Relaxed structures: P-3m1 ZrTe2(0001) on Im-3m W(111)

9 cells of ZrTe2(0001) on 7 of W(111), with [2-1-10] along [2-31]; the film is strained by −1.2% and −1.2% in the plane and +1.1% along its normal. The learned potential PET-MAD placed the film on the substrate, for up to three pairs of terminations. DFT then relaxed up to 6 Å on each side of the interface, with the rest of the substrate held and the rest of the film rigid, and the same atoms of each slab alone.

The interface (36 Te, 91 W and 18 Zr atoms), relaxed in r2SCAN+rVV10:
145
Lattice="-2.2336 11.6064 0 -8.9346 -7.7376 0 0 0 35.84" pbc="T T F"
W -6.696 -3.872 6.508
W -8.93 -0.004 6.508
W -4.463 -0.004 6.508
W -11.163 3.865 6.508
W -6.696 3.865 6.508
W -2.229 3.865 6.508
W -4.463 7.734 6.508
W -8.928 -2.583 7.238
W -4.461 -2.583 7.238
W -6.694 1.285 7.238
W -2.227 1.286 7.238
W -8.928 5.154 7.238
W -4.461 5.154 7.238
W -2.227 9.023 7.238
W -8.93 -5.164 8.026
W -6.697 -1.295 8.026
W -2.229 -1.295 8.026
W -8.93 2.573 8.026
W -4.463 2.573 8.026
W -6.697 6.442 8.026
W -2.229 6.442 8.026
W -6.697 -3.871 8.996
W -8.931 -0.002 8.996
W -4.463 -0.002 8.996
W -11.164 3.867 8.996
W -6.697 3.867 8.996
W -2.23 3.867 8.996
W -4.463 7.735 8.996
W -8.932 -2.581 9.912
W -4.464 -2.581 9.912
W -6.698 1.288 9.912
W -2.231 1.288 9.912
W -8.932 5.157 9.912
W -4.464 5.156 9.912
W -2.231 9.025 9.912
W -8.933 -5.159 10.822
W -6.699 -1.29 10.822
W -2.232 -1.29 10.822
W -8.933 2.578 10.822
W -4.465 2.578 10.822
W -6.699 6.447 10.822
W -2.232 6.447 10.822
W -6.701 -3.869 11.744
W -8.935 0 11.744
W -4.467 0 11.744
W 0 0 11.744
W -6.701 3.869 11.744
W -2.234 3.869 11.744
W -4.467 7.738 11.744
W -8.934 -2.579 12.676
W -4.472 -2.575 12.675
W -6.7 1.281 12.675
W -2.227 1.293 12.673
W -8.943 5.165 12.673
W -4.457 5.165 12.672
W -2.232 9.022 12.674
W -2.233 -1.29 13.542
W -8.934 -5.158 13.571
W -6.702 -1.288 13.571
W -8.942 2.571 13.559
W -4.454 2.576 13.557
W -2.233 6.449 13.571
W -6.705 6.461 13.559
W -6.7 3.871 14.394
W -6.717 -3.865 14.505
W -8.93 -0.013 14.505
W -4.466 0.001 14.494
W -2.226 3.878 14.504
W -4.474 7.74 14.497
W -2.235 11.603 14.497
W -8.935 -2.579 15.379
W -4.486 -2.563 15.398
W -6.698 1.293 15.4
W -2.212 1.297 15.398
W -8.933 5.155 15.399
W -4.468 5.159 15.398
W -2.235 9.004 15.399
W -2.235 -1.291 16.22
W -8.936 2.571 16.249
W -4.458 2.58 16.245
W -6.708 6.455 16.247
W -8.954 -5.19 16.298
W -6.665 -1.293 16.301
W -2.25 6.476 16.298
W -6.697 3.866 16.908
W -6.807 -3.87 17.134
W -8.89 -0.095 17.136
W -4.383 0.057 17.13
W -2.178 3.953 17.136
W -4.562 7.771 17.127
W -2.221 11.5 17.132
Te -8.938 -2.584 18.64
Te -4.802 -4.102 18.943
Te -2.238 -1.295 18.916
Te -9.701 1.752 18.937
Te -3.388 2.322 18.931
Te -8.103 -6.012 19.026
Te -6.387 -0.144 19.016
Te -3.398 6.148 19.026
Te -6.729 3.861 19.479
Zr -10.232 -0.568 20.745
Zr -6.531 -2.454 20.755
Zr -3.919 0.303 20.797
Zr -1.116 2.99 20.756
Zr -5.034 8.083 20.808
Zr -2.243 10.931 20.815
Zr -7.64 1.711 21.083
Zr -4.403 4.12 21.078
Zr -8.078 5.745 21.097
Te -7.689 -4.303 22.553
Te -4.412 -1.866 22.582
Te -8.089 -0.64 22.58
Te -1.653 0.861 22.567
Te -2.128 4.915 22.556
Te -2.887 8.707 22.574
Te -5.279 1.992 22.737
Te -9.028 3.555 22.742
Te -5.792 6.035 22.743
Te -8.186 -6.45 25.845
Te -5.207 -3.871 25.845
Te -8.93 -2.581 25.845
Te -2.229 -1.291 25.845
Te -5.952 -0.002 25.845
Te -9.675 1.288 25.845
Te -2.974 2.577 25.845
Te -6.696 3.867 25.845
Te -3.718 6.446 25.845
Zr -6.7 -2.164 27.632
Zr -3.721 0.415 27.632
Zr -7.444 1.705 27.632
Zr -0.743 2.995 27.632
Zr -4.466 4.284 27.632
Zr -8.189 5.574 27.632
Zr -1.488 6.863 27.632
Zr -5.21 8.153 27.632
Zr -2.232 10.732 27.632
Te -7.439 -4.305 29.425
Te -4.461 -1.726 29.425
Te -8.184 -0.436 29.425
Te -1.483 0.854 29.425
Te -5.205 2.143 29.425
Te -8.928 3.433 29.425
Te -2.227 4.722 29.425
Te -5.95 6.012 29.425
Te -2.972 8.591 29.425

The strained slab of P-3m1 ZrTe2(0001) alone (36 Te and 18 Zr atoms), relaxed in r2SCAN+rVV10:
54
Lattice="-2.2336 11.6064 0 -8.9346 -7.7376 0 0 0 24" pbc="T T F"
Te -8.193 -6.459 6.789
Te -5.216 -3.878 6.789
Te -8.939 -2.59 6.789
Te -2.237 -1.301 6.788
Te -5.96 -0.01 6.789
Te -9.683 1.279 6.789
Te -2.98 2.571 6.788
Te -6.706 3.859 6.791
Te -3.727 6.438 6.789
Zr -6.701 -2.163 8.581
Zr -3.723 0.416 8.579
Zr -7.448 1.704 8.581
Zr -0.743 2.993 8.581
Zr -4.467 4.284 8.58
Zr -8.191 5.574 8.581
Zr -1.491 6.86 8.582
Zr -5.214 8.153 8.581
Zr -2.235 10.73 8.581
Te -7.45 -4.307 10.369
Te -4.47 -1.728 10.368
Te -8.193 -0.439 10.369
Te -1.492 0.851 10.368
Te -5.215 2.14 10.367
Te -8.938 3.43 10.368
Te -2.239 4.721 10.369
Te -5.961 6.011 10.369
Te -2.982 8.589 10.369
Te -8.185 -6.454 13.632
Te -5.207 -3.875 13.632
Te -8.929 -2.585 13.632
Te -2.228 -1.296 13.632
Te -5.951 -0.006 13.632
Te -9.674 1.283 13.632
Te -2.973 2.573 13.632
Te -6.696 3.863 13.632
Te -3.717 6.442 13.632
Zr -6.699 -2.168 15.419
Zr -3.721 0.411 15.419
Zr -7.443 1.701 15.419
Zr -0.743 2.99 15.419
Zr -4.465 4.28 15.419
Zr -8.188 5.569 15.419
Zr -1.487 6.859 15.419
Zr -5.21 8.149 15.419
Zr -2.232 10.728 15.419
Te -7.438 -4.309 17.212
Te -4.46 -1.73 17.212
Te -8.183 -0.44 17.212
Te -1.482 0.849 17.212
Te -5.205 2.139 17.212
Te -8.928 3.428 17.212
Te -2.227 4.718 17.212
Te -5.949 6.008 17.212
Te -2.971 8.587 17.212
